Relaxed structures from a DFT study of the gas-phase reaction MoOCl4 + Si(OH)(OSiH3)3 → Mo(OSi(OSiH3)3)(OH)Cl4; second reactant: a molecular model of a lone silanol, surface modeled: silica

They can include metastable forms and fragments. Learned potentials proposed many of the starting structures.

A free molecule (4 Cl, 10 H, 1 Mo, 5 O and 4 Si atoms, singlet), relaxed in ωB97X-D3(BJ):
24
pbc="F F F"
Mo 0.401 1.817 1.621
Cl 1.785 3.579 1.329
Cl 2 0.883 2.958
Cl -1.113 -0.002 2.055
Cl -1.086 2.836 0.196
O -0.522 2.474 3.053
H -1.291 2.083 3.492
O 0.879 0.746 0.269
Si 0.484 -0.53 -0.757
O 1.494 -0.371 -1.995
Si 1.623 0.677 -3.265
H 3.035 0.678 -3.709
H 0.742 0.227 -4.37
H 1.221 2.037 -2.825
O 0.753 -1.904 0.005
Si 0.635 -2.834 1.361
H -0.783 -3.176 1.617
H 1.403 -4.074 1.088
H 1.222 -2.125 2.519
O -1.027 -0.315 -1.244
Si -2.614 -0.609 -0.904
H -2.735 -1.827 -0.068
H -3.214 0.559 -0.222
H -3.293 -0.83 -2.205

The reactants' complex (4 Cl, 10 H, 1 Mo, 5 O and 4 Si atoms, singlet), relaxed in ωB97X-D3(BJ):
24
pbc="F F F"
Mo -3.044 0.232 -0.874
Cl -2.694 -1.686 -2.068
Cl -1.348 1.207 -2.069
Cl -2.837 1.888 0.681
Cl -4.093 -1.048 0.726
O -4.338 0.8 -1.683
O -1.169 -0.644 0.346
H -1.492 -1.193 1.071
Si 0.452 -0.257 0.415
O 0.649 1.313 0.683
Si 0.97 2.753 -0.054
H 1.541 2.518 -1.402
H 1.959 3.464 0.792
H -0.274 3.551 -0.149
O 1.151 -0.69 -0.963
Si 1.062 -1.812 -2.169
H 0.364 -3.023 -1.673
H 2.451 -2.156 -2.558
H 0.34 -1.238 -3.327
O 1.012 -1.098 1.678
Si 2.097 -0.783 2.884
H 3.266 -0.056 2.328
H 1.45 0.039 3.935
H 2.526 -2.083 3.449
